Relaxed structures: I41md NbAs(001) on F-43m GaP(100)

5 cells of NbAs(001) on 4 of GaP(100), with [2-10] along [01-1]; the film is strained by −0.5% and −0.5% in the plane and +0.6% along its normal. The learned potential PET-MAD placed the film on the substrate, for up to three pairs of terminations. DFT then relaxed up to 6 Å on each side of the interface, with the rest of the substrate held and the rest of the film rigid, and the same atoms of each slab alone.

The interface (20 As, 28 Ga, 20 Nb and 28 P atoms), relaxed in r2SCAN+rVV10:
96
Lattice="0 7.6854 0 -7.6854 0 0 0 0 43.2" pbc="T T F"
Ga -5.764 1.923 7.38
Ga -1.921 5.766 7.38
P -1.918 0.254 7.51
P -1.916 3.591 7.51
P -5.761 4.096 7.51
P -5.759 7.434 7.51
Ga -7.683 3.841 8.958
Ga -3.838 3.842 8.957
Ga -7.681 7.685 8.957
Ga -3.84 7.684 8.958
P -7.679 1.92 10.342
P -3.845 1.92 10.341
P -3.836 5.762 10.342
P -0.002 5.763 10.341
Ga -5.759 1.921 11.697
Ga -1.92 1.922 11.689
Ga -5.763 5.765 11.689
Ga -1.917 5.763 11.697
P -5.764 0 13.05
P -1.921 0 13.05
P -5.764 3.843 13.05
P -1.921 3.843 13.05
Ga -3.843 0 14.409
Ga 0 0 14.409
Ga -3.843 3.843 14.409
Ga 0 3.843 14.409
P -3.843 1.921 15.767
P 0 1.921 15.767
P -3.843 5.764 15.767
P 0 5.764 15.767
Ga -5.764 1.921 17.126
Ga -1.921 1.921 17.126
Ga -5.764 5.764 17.126
Ga -1.921 5.764 17.126
P -5.764 0 18.485
P -1.921 0 18.485
P -5.764 3.843 18.485
P -1.921 3.843 18.485
Ga -3.834 0.023 19.818
Ga -0.009 3.822 19.818
Ga -3.835 3.911 19.868
Ga -0.009 7.62 19.868
P -3.795 1.938 21.159
P -0.05 1.907 21.159
P -0.043 5.667 21.253
P -3.803 5.864 21.253
Ga -5.765 1.924 22.426
Ga -5.767 5.767 22.544
Ga -1.923 1.925 22.623
Ga -1.924 5.767 22.741
P -6.205 0.009 23.888
P -5.332 3.839 23.887
P -1.579 0.054 24.059
P -2.273 3.796 24.059
Ga -4.038 0.629 24.443
Ga -7.5 3.222 24.443
Nb -5.769 5.77 25.891
Nb -7.358 1.03 26.01
Nb -4.179 2.822 26.009
Nb -1.195 4.227 26.335
Nb -2.656 7.312 26.335
As -5.033 0.436 27.067
As -1.926 1.927 27.134
As -6.504 3.417 27.066
As -3.535 5.071 27.089
As -0.317 6.468 27.09
Nb -3.477 1.141 29.044
Nb -0.376 2.714 29.044
Nb -5.005 4.223 29.049
Nb -6.533 7.317 29.05
Nb -1.926 5.77 29.052
As -1.152 0.394 30.031
As -5.769 1.927 30.045
As -2.7 3.46 30.031
As -7.299 5.004 30.039
As -4.239 6.535 30.038
Nb -5 0.39 32.002
Nb -1.925 1.927 32.002
Nb -6.537 3.464 32.002
Nb -3.462 5.002 32.002
Nb -0.388 6.539 32.002
As -7.305 1.158 32.983
As -4.23 2.695 32.983
As -1.156 4.232 32.983
As -5.768 5.769 32.983
As -2.693 7.306 32.983
Nb -1.154 0.396 34.984
Nb -5.765 1.933 34.984
Nb -2.691 3.47 34.984
Nb -7.303 5.008 34.984
Nb -4.228 6.545 34.984
As -3.463 1.162 35.921
As -0.389 2.699 35.921
As -5 4.237 35.921
As -1.926 5.774 35.921
As -6.537 7.311 35.921

The strained slab of I41md NbAs(001) alone (20 As and 20 Nb atoms), relaxed in r2SCAN+rVV10:
40
Lattice="0 7.6854 0 -7.6854 0 0 0 0 23.04" pbc="T T F"
Nb -1.13 4.353 6.598
Nb -5.793 5.653 6.593
Nb -4.339 2.773 6.707
Nb -2.585 7.245 6.707
Nb -7.311 1.165 6.763
As -4.969 0.332 7.358
As -1.961 1.996 7.363
As -3.461 5.008 7.517
As -6.597 3.48 7.563
As -0.327 6.53 7.561
Nb -3.464 1.164 9.395
Nb -0.414 2.698 9.475
Nb -5.002 4.242 9.49
Nb -1.923 5.771 9.49
Nb -6.513 7.316 9.475
As -1.163 0.398 10.441
As -5.764 1.93 10.442
As -2.71 3.457 10.447
As -4.217 6.557 10.447
As -7.305 5.006 10.464
Nb -5 0.396 12.407
Nb -1.925 1.933 12.407
Nb -6.537 3.47 12.407
Nb -3.462 5.007 12.407
Nb -0.388 6.544 12.407
As -7.305 1.163 13.389
As -4.23 2.7 13.389
As -1.156 4.237 13.389
As -5.768 5.774 13.389
As -2.693 7.311 13.389
Nb -1.154 0.402 15.39
Nb -5.765 1.939 15.39
Nb -2.691 3.476 15.39
Nb -7.303 5.013 15.39
Nb -4.228 6.55 15.39
As -3.463 1.168 16.326
As -0.389 2.705 16.326
As -5 4.242 16.326
As -1.926 5.779 16.326
As -6.537 7.316 16.326

The interface (20 As, 28 Ga, 20 Nb and 28 P atoms), relaxed in r2SCAN+rVV10:
96
Lattice="0 7.6854 0 -7.6854 0 0 0 0 43.2" pbc="T T F"
P -1.919 3.831 6.584
P -5.761 7.674 6.584
Ga -4.31 -0.001 8.281
Ga -3.376 3.841 8.277
Ga -0.467 3.842 8.281
Ga -7.219 7.684 8.277
P -7.683 1.92 9.559
P -3.843 1.922 9.559
P -3.841 5.763 9.559
P 0 5.765 9.559
Ga -5.763 1.947 10.939
Ga -1.92 1.894 10.937
Ga -5.763 5.737 10.937
Ga -1.92 5.79 10.939
P -5.765 3.842 12.308
P -1.922 3.842 12.281
P -5.765 7.684 12.281
P -1.922 7.685 12.308
Ga -3.843 0 13.648
Ga 0 0 13.648
Ga -3.843 3.843 13.648
Ga 0 3.843 13.648
P -3.843 1.921 15.006
P 0 1.921 15.006
P -3.843 5.764 15.006
P 0 5.764 15.006
Ga -5.764 1.921 16.365
Ga -1.921 1.921 16.365
Ga -5.764 5.764 16.365
Ga -1.921 5.764 16.365
P -5.764 0 17.723
P -1.921 0 17.723
P -5.764 3.843 17.723
P -1.921 3.843 17.723
Ga -3.843 0 19.082
Ga 0 0 19.082
Ga -3.843 3.843 19.082
Ga 0 3.843 19.082
P -7.645 1.915 20.407
P -3.891 5.77 20.407
P -3.881 1.912 20.474
P -7.651 5.772 20.476
Ga -1.871 1.901 21.721
Ga -1.98 5.781 21.719
Ga -5.827 1.886 21.905
Ga -5.708 5.798 21.91
P -1.92 3.842 23
P -1.926 7.683 23.096
P -5.773 0.003 23.35
P -5.766 3.839 23.263
Ga -3.727 3.457 24.51
Ga -0.116 4.215 24.528
Ga -3.706 0.428 24.628
Ga -0.151 7.221 24.626
P -0.591 1.944 25.257
P -3.312 5.709 25.306
Nb -2.656 2.269 26.823
Nb -5.665 3.91 26.777
Nb -1.096 5.459 26.823
Nb -7.279 0.795 27.07
Nb -4.152 6.957 27.129
As -1.863 0.028 27.946
As -4.99 1.644 27.851
As -0.335 3.188 27.866
As -3.366 4.548 27.91
As -6.454 6.122 27.856
Nb -1.079 1.593 29.845
Nb -5.716 0.037 29.865
Nb -4.173 3.097 29.869
Nb -7.26 4.653 29.857
Nb -2.658 6.165 29.86
As -3.404 0.8 30.839
As -6.484 2.348 30.845
As -4.949 5.407 30.844
As -0.338 6.955 30.839
As -1.87 3.874 30.853
Nb -1.872 0.033 32.807
Nb -4.947 1.571 32.807
Nb -0.335 3.108 32.807
Nb -3.409 4.645 32.807
Nb -6.484 6.182 32.807
As -7.251 0.801 33.789
As -2.64 2.338 33.789
As -5.714 3.876 33.789
As -1.103 5.413 33.789
As -4.177 6.95 33.789
Nb -3.415 0.799 35.79
Nb -6.49 2.336 35.79
Nb -1.878 3.873 35.79
Nb -4.952 5.41 35.79
Nb -0.341 6.947 35.79
As -5.719 0.034 36.726
As -1.107 1.571 36.726
As -4.181 3.108 36.726
As -7.256 4.645 36.726
As -2.644 6.182 36.726
